Relaxed structures: Cs4SnPI3

In Cs4SnPI3, every I atom was replaced by Cl or Br. Each began in the structure of Cs4SnPI3, and the atoms and the lattice relaxed within its symmetry.

Cs4SnPI3 (P-6m2), relaxed in PBE (GPAW):
{"group": "P-6m2", "cell": {"a": 11.104, "c": 4.943}, "sites": [["Cs", "1f", "2/3", "1/3", 0.5], ["Cs", "3k", 0.1852, 0.3703, 0.5], ["I", "3j", 0.501, 0.002, 0], ["P", "1b", 0, 0, 0.5], ["Sn", "1a", 0, 0, 0]]}

Cs4SnPBr3 (P-6m2), held on the lattice of Cs4SnPI3, relaxed in PBE (GPAW):
{"group": "P-6m2", "cell": {"a": 11.065, "c": 4.997}, "sites": [["Br", "3j", 0.0092, 0.5046, 0], ["Cs", "1f", "2/3", "1/3", 0.5], ["Cs", "3k", 0.1896, 0.3793, 0.5], ["P", "1b", 0, 0, 0.5], ["Sn", "1a", 0, 0, 0]]}
